Relaxed structures from a DFT study of Li on Ag's site at the coherent twin boundary on (111) in Ag (Fm-3m)

They can include metastable forms and reference structures, such as a clean host or a free molecule. Learned potentials proposed many of the starting structures, and made any amorphous part.

A guest at one site (Ag167Li), relaxed in r2SCAN:
168
Lattice="8.7081 -5.0276 0 0 10.0552 0 0 0 33.2044" pbc="T T T"
Ag 5.805 -3.351 2.361
Ag 1.451 -0.838 2.368
Ag 4.354 -0.839 2.364
Ag 7.258 -0.838 2.364
Ag 0 1.675 2.368
Ag 2.903 1.676 2.361
Ag 5.805 1.677 2.364
Ag 1.45 4.19 2.364
Ag 4.354 4.189 2.364
Ag 7.257 4.19 2.368
Ag 0 6.703 2.361
Ag 2.904 6.704 2.364
Ag 7.266 -4.195 4.749
Ag 2.896 -1.672 4.739
Ag 5.805 -1.677 4.732
Ag 1.442 0.833 4.749
Ag 4.353 0.839 4.732
Ag 7.258 0.838 4.732
Ag 0 3.344 4.739
Ag 2.903 3.35 4.732
Ag 5.812 3.355 4.739
Ag 1.45 5.866 4.732
Ag 4.355 5.867 4.732
Ag 0 8.39 4.749
Ag 4.354 -2.514 7.104
Ag 7.264 -2.53 7.104
Li 0 0 7.104
Ag 2.885 0.001 7.104
Ag 5.805 0 7.104
Ag 1.444 2.498 7.104
Ag 4.354 2.514 7.104
Ag 7.267 2.528 7.104
Ag 0 5.028 7.104
Ag 2.903 5.028 7.104
Ag 5.823 5.029 7.104
Ag 1.441 7.556 7.104
Ag 7.266 -4.195 9.459
Ag 2.896 -1.672 9.47
Ag 5.805 -1.677 9.476
Ag 1.442 0.833 9.459
Ag 4.353 0.839 9.476
Ag 7.258 0.838 9.476
Ag 0 3.344 9.47
Ag 2.903 3.35 9.476
Ag 5.812 3.355 9.47
Ag 1.45 5.866 9.476
Ag 4.355 5.867 9.476
Ag 0 8.39 9.459
Ag 5.805 -3.351 11.847
Ag 1.451 -0.838 11.841
Ag 4.354 -0.839 11.844
Ag 7.258 -0.838 11.844
Ag 0 1.675 11.841
Ag 2.903 1.676 11.847
Ag 5.805 1.677 11.844
Ag 1.45 4.19 11.844
Ag 4.354 4.189 11.844
Ag 7.257 4.19 11.841
Ag 0 6.703 11.847
Ag 2.904 6.704 11.844
Ag 4.354 -2.514 14.219
Ag 7.257 -2.514 14.215
Ag 0 0 14.213
Ag 2.902 0 14.215
Ag 5.805 0 14.217
Ag 1.451 2.514 14.215
Ag 4.354 2.514 14.219
Ag 7.257 2.514 14.215
Ag 0 5.027 14.219
Ag 2.903 5.028 14.217
Ag 5.806 5.027 14.215
Ag 1.452 7.542 14.215
Ag 7.257 -4.19 16.586
Ag 2.903 -1.676 16.587
Ag 5.806 -1.676 16.588
Ag 1.451 0.838 16.586
Ag 4.353 0.837 16.588
Ag 7.257 0.839 16.588
Ag 0 3.352 16.587
Ag 2.902 3.352 16.588
Ag 5.805 3.352 16.587
Ag 1.452 5.866 16.588
Ag 4.355 5.865 16.588
Ag 0 8.38 16.586
Ag 5.806 -3.352 18.959
Ag 1.451 -0.838 18.959
Ag 4.354 -0.838 18.959
Ag 7.257 -0.838 18.959
Ag 0 1.676 18.959
Ag 2.902 1.676 18.959
Ag 5.805 1.676 18.959
Ag 1.451 4.19 18.959
Ag 4.354 4.189 18.959
Ag 7.257 4.19 18.959
Ag 0 6.704 18.959
Ag 2.903 6.704 18.959
Ag 4.354 -2.514 21.331
Ag 7.257 -2.514 21.33
Ag 0 0 21.331
Ag 2.902 0 21.33
Ag 5.805 0 21.33
Ag 1.451 2.514 21.33
Ag 4.354 2.514 21.331
Ag 7.257 2.514 21.33
Ag 0 5.028 21.331
Ag 2.903 5.028 21.33
Ag 5.806 5.027 21.33
Ag 1.451 7.542 21.33
Ag 7.256 -4.19 23.706
Ag 2.902 -1.676 23.706
Ag 5.806 -1.675 23.706
Ag 1.452 0.838 23.706
Ag 4.354 0.838 23.706
Ag 7.256 0.838 23.706
Ag 0 3.351 23.706
Ag 2.902 3.352 23.706
Ag 5.806 3.352 23.706
Ag 1.452 5.866 23.706
Ag 4.354 5.865 23.706
Ag 0 8.379 23.706
Ag 4.354 -2.514 26.082
Ag 7.257 -2.514 26.082
Ag 0 0 26.082
Ag 2.902 0 26.082
Ag 5.805 0 26.083
Ag 1.451 2.514 26.082
Ag 4.354 2.514 26.082
Ag 7.257 2.514 26.082
Ag 0 5.028 26.082
Ag 2.903 5.028 26.083
Ag 5.806 5.027 26.082
Ag 1.451 7.542 26.082
Ag 5.806 -3.352 28.454
Ag 1.451 -0.838 28.454
Ag 4.354 -0.838 28.454
Ag 7.257 -0.838 28.454
Ag 0 1.676 28.454
Ag 2.902 1.676 28.454
Ag 5.805 1.676 28.454
Ag 1.451 4.19 28.454
Ag 4.354 4.189 28.454
Ag 7.257 4.19 28.454
Ag 0 6.704 28.454
Ag 2.903 6.704 28.454
Ag 7.257 -4.19 30.826
Ag 2.903 -1.676 30.826
Ag 5.806 -1.676 30.825
Ag 1.451 0.838 30.826
Ag 4.353 0.837 30.825
Ag 7.257 0.839 30.825
Ag 0 3.352 30.826
Ag 2.902 3.352 30.825
Ag 5.805 3.352 30.826
Ag 1.452 5.866 30.825
Ag 4.355 5.865 30.825
Ag 0 8.38 30.826
Ag 4.354 -2.514 33.194
Ag 7.257 -2.514 33.198
Ag 0 0 33.2
Ag 2.902 0 33.198
Ag 5.805 0 33.196
Ag 1.451 2.514 33.198
Ag 4.354 2.514 33.194
Ag 7.257 2.514 33.198
Ag 0 5.027 33.194
Ag 2.903 5.028 33.196
Ag 5.806 5.027 33.198
Ag 1.452 7.542 33.198

A guest at one site (Ag167Li), relaxed in r2SCAN:
168
Lattice="8.7081 -5.0276 0 0 10.0552 0 0 0 33.2044" pbc="T T T"
Ag 5.807 -3.351 2.363
Ag 1.451 -0.827 2.377
Ag 4.348 -0.834 2.367
Ag 7.257 -0.84 2.363
Ag 0.009 1.671 2.377
Ag 2.893 1.671 2.377
Ag 5.804 1.677 2.363
Ag 1.451 4.183 2.367
Ag 4.354 4.188 2.363
Ag 7.263 4.193 2.367
Ag 0.002 6.704 2.363
Ag 2.901 6.704 2.363
Ag 7.275 -4.19 4.729
Ag 2.894 -1.66 4.729
Ag 5.806 -1.676 4.729
Li 1.451 0.838 4.732
Ag 4.336 0.838 4.729
Ag 7.257 0.838 4.729
Ag 0.009 3.336 4.729
Ag 2.894 3.336 4.729
Ag 5.805 3.352 4.729
Ag 1.451 5.866 4.729
Ag 4.354 5.866 4.729
Ag 0.009 8.395 4.729
Ag 4.354 -2.512 7.099
Ag 7.264 -2.518 7.097
Ag 0.007 0.004 7.087
Ag 2.895 0.004 7.087
Ag 5.804 -0.001 7.099
Ag 1.451 2.505 7.087
Ag 4.347 2.51 7.097
Ag 7.257 2.515 7.099
Ag 0.001 5.027 7.099
Ag 2.901 5.027 7.099
Ag 5.806 5.027 7.099
Ag 1.451 7.55 7.097
Ag 7.256 -4.19 9.476
Ag 2.903 -1.676 9.476
Ag 5.807 -1.677 9.472
Ag 1.451 0.838 9.468
Ag 4.355 0.837 9.476
Ag 7.257 0.838 9.473
Ag 0 3.353 9.476
Ag 2.903 3.353 9.476
Ag 5.804 3.351 9.472
Ag 1.451 5.867 9.472
Ag 4.354 5.866 9.473
Ag -0.001 8.379 9.476
Ag 5.805 -3.351 11.846
Ag 1.451 -0.837 11.843
Ag 4.354 -0.838 11.845
Ag 7.256 -0.838 11.846
Ag 0.001 1.675 11.843
Ag 2.902 1.675 11.843
Ag 5.806 1.676 11.846
Ag 1.451 4.19 11.845
Ag 4.355 4.19 11.846
Ag 7.256 4.189 11.845
Ag 0 6.703 11.846
Ag 2.902 6.703 11.846
Ag 4.354 -2.514 14.217
Ag 7.257 -2.514 14.217
Ag 0 0 14.216
Ag 2.902 0 14.216
Ag 5.805 0 14.217
Ag 1.451 2.514 14.216
Ag 4.354 2.514 14.217
Ag 7.257 2.514 14.217
Ag 0 5.027 14.217
Ag 2.903 5.027 14.217
Ag 5.806 5.028 14.217
Ag 1.451 7.542 14.217
Ag 7.257 -4.19 16.589
Ag 2.903 -1.676 16.589
Ag 5.806 -1.676 16.588
Ag 1.451 0.838 16.587
Ag 4.354 0.838 16.589
Ag 7.257 0.838 16.588
Ag 0 3.352 16.589
Ag 2.903 3.352 16.589
Ag 5.805 3.352 16.588
Ag 1.451 5.866 16.588
Ag 4.354 5.866 16.588
Ag 0 8.38 16.589
Ag 5.805 -3.352 18.96
Ag 1.451 -0.837 18.96
Ag 4.354 -0.838 18.96
Ag 7.257 -0.838 18.96
Ag 0.001 1.676 18.96
Ag 2.902 1.676 18.96
Ag 5.805 1.676 18.96
Ag 1.451 4.19 18.96
Ag 4.354 4.19 18.96
Ag 7.257 4.19 18.96
Ag 0 6.704 18.96
Ag 2.903 6.704 18.96
Ag 4.354 -2.514 21.332
Ag 7.257 -2.514 21.332
Ag 0 0 21.332
Ag 2.903 0 21.332
Ag 5.806 0 21.332
Ag 1.451 2.514 21.332
Ag 4.354 2.514 21.332
Ag 7.257 2.513 21.332
Ag 0 5.028 21.332
Ag 2.903 5.028 21.332
Ag 5.805 5.028 21.332
Ag 1.451 7.542 21.332
Ag 7.257 -4.19 23.708
Ag 2.903 -1.676 23.708
Ag 5.806 -1.676 23.707
Ag 1.451 0.838 23.707
Ag 4.354 0.838 23.708
Ag 7.257 0.838 23.708
Ag 0 3.352 23.708
Ag 2.902 3.352 23.708
Ag 5.805 3.352 23.707
Ag 1.451 5.866 23.707
Ag 4.354 5.866 23.708
Ag 0 8.38 23.708
Ag 4.354 -2.514 26.083
Ag 7.257 -2.514 26.083
Ag 0 0 26.083
Ag 2.902 0 26.083
Ag 5.806 0 26.083
Ag 1.451 2.514 26.083
Ag 4.354 2.514 26.083
Ag 7.256 2.514 26.083
Ag 0 5.028 26.083
Ag 2.903 5.028 26.083
Ag 5.805 5.027 26.083
Ag 1.451 7.542 26.083
Ag 5.806 -3.352 28.454
Ag 1.451 -0.837 28.456
Ag 4.354 -0.838 28.455
Ag 7.257 -0.838 28.454
Ag 0 1.676 28.456
Ag 2.902 1.676 28.456
Ag 5.805 1.675 28.454
Ag 1.451 4.189 28.455
Ag 4.353 4.189 28.454
Ag 7.257 4.19 28.455
Ag 0 6.704 28.454
Ag 2.903 6.704 28.454
Ag 7.257 -4.19 30.828
Ag 2.903 -1.675 30.828
Ag 5.805 -1.676 30.824
Ag 1.451 0.838 30.829
Ag 4.354 0.837 30.828
Ag 7.257 0.838 30.825
Ag 0 3.352 30.828
Ag 2.902 3.352 30.828
Ag 5.806 3.352 30.824
Ag 1.451 5.865 30.824
Ag 4.354 5.866 30.825
Ag 0 8.38 30.828
Ag 4.355 -2.513 33.198
Ag 7.256 -2.513 33.195
Ag 0.001 0 33.2
Ag 2.902 0 33.2
Ag 5.805 -0.001 33.198
Ag 1.451 2.513 33.2
Ag 4.355 2.514 33.195
Ag 7.256 2.515 33.198
Ag 0.001 5.028 33.198
Ag 2.902 5.028 33.198
Ag 5.806 5.027 33.198
Ag 1.451 7.54 33.195

A guest at one site (Ag167Li), relaxed in r2SCAN:
168
Lattice="8.7081 -5.0276 0 0 10.0552 0 0 0 33.2044" pbc="T T T"
Ag 0.006 0.004 -0.003
Ag 2.903 0.011 0.006
Ag 5.799 0.004 -0.003
Ag 1.46 2.509 0.006
Ag 4.345 2.509 0.006
Ag 2.903 5.02 -0.003
Ag 5.805 -3.352 2.359
Ag 1.46 -0.822 2.359
Ag 4.345 -0.822 2.359
Ag 7.257 -0.838 2.359
Ag 0.018 1.676 2.359
Li 2.903 1.676 2.359
Ag 5.787 1.676 2.359
Ag 1.46 4.174 2.359
Ag 4.345 4.174 2.359
Ag 7.257 4.19 2.359
Ag 0 6.703 2.359
Ag 2.903 6.704 2.359
Ag 7.258 -4.191 4.725
Ag 2.903 -1.668 4.721
Ag 5.806 -1.674 4.725
Ag 1.46 0.843 4.712
Ag 4.345 0.843 4.712
Ag 7.255 0.837 4.725
Ag 0.006 3.348 4.721
Ag 2.903 3.341 4.712
Ag 5.799 3.348 4.721
Ag 1.453 5.865 4.725
Ag 4.352 5.865 4.725
Ag 0 8.381 4.725
Ag 4.353 -2.513 7.098
Ag 7.257 -2.514 7.098
Ag 2.903 0.001 7.097
Ag 5.807 -0.001 7.102
Ag 1.452 2.513 7.097
Ag 4.353 2.513 7.097
Ag 7.256 2.514 7.098
Ag 0 5.027 7.098
Ag 2.903 5.029 7.102
Ag 5.805 5.027 7.098
Ag 8.707 5.027 7.102
Ag 1.452 7.542 7.098
Ag 7.256 -4.189 9.476
Ag 2.903 -1.676 9.474
Ag 5.805 -1.676 9.476
Ag 1.452 0.838 9.474
Ag 4.354 0.838 9.474
Ag 7.257 0.838 9.476
Ag 0 3.352 9.474
Ag 2.903 3.351 9.474
Ag 5.805 3.352 9.474
Ag 1.451 5.866 9.476
Ag 4.355 5.866 9.476
Ag 0 8.379 9.476
Ag 5.805 -3.352 11.847
Ag 1.451 -0.838 11.846
Ag 4.354 -0.838 11.846
Ag 7.257 -0.838 11.846
Ag 0 1.676 11.846
Ag 2.903 1.676 11.846
Ag 5.805 1.676 11.846
Ag 1.452 4.19 11.846
Ag 4.354 4.19 11.846
Ag 7.257 4.19 11.846
Ag 0 6.703 11.847
Ag 2.903 6.704 11.846
Ag 4.354 -2.514 14.218
Ag 7.257 -2.514 14.218
Ag 0 0 14.218
Ag 2.903 0 14.218
Ag 5.805 0 14.218
Ag 1.451 2.514 14.218
Ag 4.354 2.514 14.218
Ag 7.257 2.514 14.218
Ag 0 5.027 14.218
Ag 2.903 5.027 14.218
Ag 5.805 5.027 14.218
Ag 1.451 7.541 14.218
Ag 7.257 -4.189 16.589
Ag 2.903 -1.676 16.59
Ag 5.805 -1.676 16.589
Ag 1.452 0.838 16.589
Ag 4.354 0.838 16.589
Ag 7.257 0.838 16.589
Ag 0 3.352 16.59
Ag 2.903 3.352 16.589
Ag 5.805 3.352 16.59
Ag 1.451 5.866 16.589
Ag 4.354 5.866 16.589
Ag 0 8.379 16.589
Ag 5.805 -3.352 18.961
Ag 1.451 -0.838 18.961
Ag 4.354 -0.838 18.961
Ag 7.257 -0.838 18.961
Ag 0 1.676 18.961
Ag 2.903 1.676 18.961
Ag 5.805 1.676 18.961
Ag 1.451 4.19 18.961
Ag 4.354 4.19 18.961
Ag 7.257 4.19 18.961
Ag 0 6.703 18.961
Ag 2.903 6.703 18.961
Ag 4.354 -2.514 21.333
Ag 7.257 -2.514 21.333
Ag 0 0 21.333
Ag 2.903 0 21.333
Ag 5.805 0 21.333
Ag 1.452 2.514 21.333
Ag 4.354 2.514 21.333
Ag 7.257 2.514 21.333
Ag 0 5.028 21.333
Ag 2.903 5.027 21.333
Ag 5.805 5.028 21.333
Ag 1.451 7.541 21.333
Ag 7.257 -4.19 23.708
Ag 2.903 -1.675 23.708
Ag 5.806 -1.676 23.708
Ag 1.452 0.838 23.709
Ag 4.354 0.838 23.709
Ag 7.257 0.838 23.708
Ag 0 3.351 23.708
Ag 2.903 3.352 23.709
Ag 5.805 3.351 23.708
Ag 1.451 5.866 23.708
Ag 4.354 5.866 23.708
Ag 0 8.379 23.708
Ag 4.354 -2.513 26.084
Ag 7.257 -2.514 26.084
Ag 0 0 26.084
Ag 2.903 0 26.085
Ag 5.805 0 26.084
Ag 1.452 2.514 26.085
Ag 4.354 2.514 26.085
Ag 7.256 2.513 26.084
Ag 0.001 5.027 26.084
Ag 2.903 5.027 26.084
Ag 5.805 5.027 26.084
Ag 1.451 7.542 26.084
Ag 5.805 -3.352 28.455
Ag 1.451 -0.838 28.457
Ag 4.354 -0.838 28.457
Ag 7.256 -0.838 28.453
Ag 0 1.675 28.457
Ag 2.903 1.676 28.459
Ag 5.805 1.675 28.457
Ag 1.452 4.19 28.457
Ag 4.354 4.19 28.457
Ag 7.257 4.19 28.453
Ag 0 6.703 28.455
Ag 2.903 6.703 28.453
Ag 7.257 -4.191 30.828
Ag 5.806 -1.675 30.828
Ag 8.707 -1.675 30.824
Ag 1.452 0.838 30.83
Ag 4.353 0.838 30.83
Ag 7.257 0.837 30.828
Ag 2.903 3.351 30.83
Ag 5.806 3.352 30.824
Ag 1.452 5.866 30.828
Ag 4.353 5.866 30.828
Ag -0.001 8.38 30.828
Ag 2.903 8.378 30.824
Ag 4.352 -2.513 33.197
Ag 7.258 -2.513 33.197
Ag 7.255 2.515 33.197
Ag 0 5.026 33.197
Ag 5.806 5.026 33.197
Ag 1.453 7.542 33.197

A guest at one site (Ag167Li), relaxed in r2SCAN:
168
Lattice="8.7081 -5.0276 0 0 10.0552 0 0 0 33.2044" pbc="T T T"
Ag 5.812 -3.355 2.35
Ag 1.442 -0.833 2.341
Ag 0 1.665 2.341
Ag 2.896 1.672 2.35
Ag 7.266 4.195 2.341
Ag 0 6.711 2.35
Ag 4.353 -0.839 2.354
Ag 7.258 -0.839 2.354
Ag 5.805 1.678 2.354
Ag 1.45 4.189 2.354
Ag 4.356 4.189 2.354
Ag 2.903 6.705 2.354
Ag 7.258 -4.19 4.721
Ag 2.904 -1.677 4.727
Ag 5.805 -1.677 4.723
Ag 1.45 0.837 4.721
Ag 4.354 0.839 4.723
Ag 7.258 0.838 4.723
Ag 0 3.353 4.727
Ag 2.903 3.351 4.723
Ag 5.804 3.351 4.727
Ag 1.45 5.865 4.723
Ag 4.354 5.866 4.723
Ag 0 8.38 4.721
Ag 4.355 -2.514 7.102
Ag 7.257 -2.514 7.098
Ag 0 0 7.097
Ag 2.902 0 7.098
Ag 5.805 0 7.1
Ag 1.452 2.513 7.098
Ag 4.353 2.513 7.102
Ag 7.257 2.514 7.098
Ag 0 5.028 7.102
Ag 2.903 5.028 7.1
Ag 5.806 5.028 7.098
Ag 1.451 7.541 7.098
Ag 7.257 -4.19 9.474
Ag 2.903 -1.676 9.475
Ag 5.806 -1.676 9.476
Ag 1.451 0.838 9.474
Ag 4.354 0.837 9.476
Ag 7.257 0.839 9.476
Ag 0 3.352 9.475
Ag 2.902 3.352 9.476
Ag 5.805 3.352 9.475
Ag 1.452 5.866 9.476
Ag 4.355 5.865 9.476
Ag 0 8.38 9.474
Ag 5.806 -3.352 11.847
Ag 1.451 -0.838 11.847
Ag 4.354 -0.838 11.847
Ag 7.257 -0.838 11.847
Ag 0 1.676 11.847
Ag 2.902 1.676 11.847
Ag 5.805 1.676 11.847
Ag 1.451 4.19 11.847
Ag 4.354 4.189 11.847
Ag 7.257 4.19 11.847
Ag 0 6.704 11.847
Ag 2.903 6.704 11.847
Ag 4.354 -2.514 14.219
Ag 7.257 -2.514 14.219
Ag 0 0 14.219
Ag 2.902 0 14.219
Ag 5.805 0 14.218
Ag 1.451 2.514 14.219
Ag 4.354 2.514 14.219
Ag 7.257 2.514 14.219
Ag 0 5.028 14.219
Ag 2.903 5.028 14.218
Ag 5.806 5.028 14.219
Ag 1.451 7.542 14.219
Ag 7.257 -4.19 16.59
Ag 2.902 -1.676 16.591
Ag 5.805 -1.675 16.59
Ag 1.452 0.838 16.59
Ag 4.354 0.838 16.59
Ag 7.256 0.838 16.59
Ag 0 3.351 16.591
Ag 2.903 3.352 16.59
Ag 5.806 3.352 16.591
Ag 1.452 5.865 16.59
Ag 4.354 5.865 16.59
Ag 0 8.379 16.59
Ag 5.805 -3.352 18.962
Ag 1.451 -0.838 18.962
Ag 4.354 -0.838 18.963
Ag 7.257 -0.838 18.963
Ag 0 1.675 18.962
Ag 2.903 1.676 18.962
Ag 5.806 1.676 18.963
Ag 1.452 4.19 18.963
Ag 4.354 4.19 18.963
Ag 7.257 4.19 18.962
Ag 0 6.703 18.962
Ag 2.902 6.703 18.963
Ag 4.354 -2.514 21.334
Ag 7.257 -2.514 21.334
Ag 0 0 21.335
Ag 2.902 0 21.334
Ag 5.805 0 21.334
Ag 1.451 2.513 21.334
Ag 4.354 2.514 21.334
Ag 7.257 2.514 21.334
Ag 0 5.027 21.334
Ag 2.903 5.028 21.334
Ag 5.806 5.028 21.334
Ag 1.451 7.542 21.334
Ag 7.257 -4.19 23.712
Ag 2.902 -1.676 23.71
Ag 5.806 -1.676 23.71
Ag 1.451 0.838 23.712
Ag 4.354 0.838 23.71
Ag 7.257 0.839 23.71
Ag 0 3.351 23.71
Ag 2.902 3.351 23.71
Ag 5.806 3.352 23.71
Ag 1.451 5.866 23.71
Ag 4.355 5.865 23.71
Ag 0 8.38 23.712
Ag 4.353 -2.513 26.084
Ag 7.257 -2.514 26.087
Ag 0 0 26.089
Ag 2.903 0 26.087
Ag 5.805 0 26.085
Ag 1.451 2.514 26.087
Ag 4.355 2.514 26.084
Ag 7.256 2.514 26.087
Ag 0 5.027 26.084
Ag 2.903 5.028 26.085
Ag 5.806 5.027 26.087
Ag 1.452 7.542 26.087
Ag 5.804 -3.351 28.454
Ag 1.451 -0.837 28.46
Ag 4.354 -0.839 28.458
Ag 7.258 -0.838 28.458
Ag 0 1.675 28.46
Ag 2.904 1.677 28.454
Ag 5.805 1.677 28.458
Ag 1.45 4.19 28.458
Ag 4.354 4.189 28.458
Ag 7.258 4.19 28.46
Ag 0 6.702 28.454
Ag 2.903 6.704 28.458
Ag 7.266 -4.195 30.841
Ag 2.896 -1.672 30.831
Ag 5.805 -1.678 30.827
Ag 1.442 0.833 30.841
Ag 4.353 0.839 30.827
Ag 7.258 0.839 30.827
Ag 0 3.344 30.831
Ag 2.903 3.35 30.827
Ag 5.812 3.355 30.831
Ag 1.45 5.866 30.827
Ag 4.356 5.867 30.827
Ag 0 8.39 30.841
Ag 4.354 -2.514 33.193
Ag 7.266 -2.529 33.193
Li 0 0 33.192
Ag 2.885 0 33.193
Ag 5.805 0 33.193
Ag 1.442 2.498 33.193
Ag 4.354 2.514 33.193
Ag 7.266 2.529 33.193
Ag 0 5.028 33.193
Ag 2.903 5.028 33.193
Ag 5.823 5.028 33.193
Ag 1.442 7.557 33.193
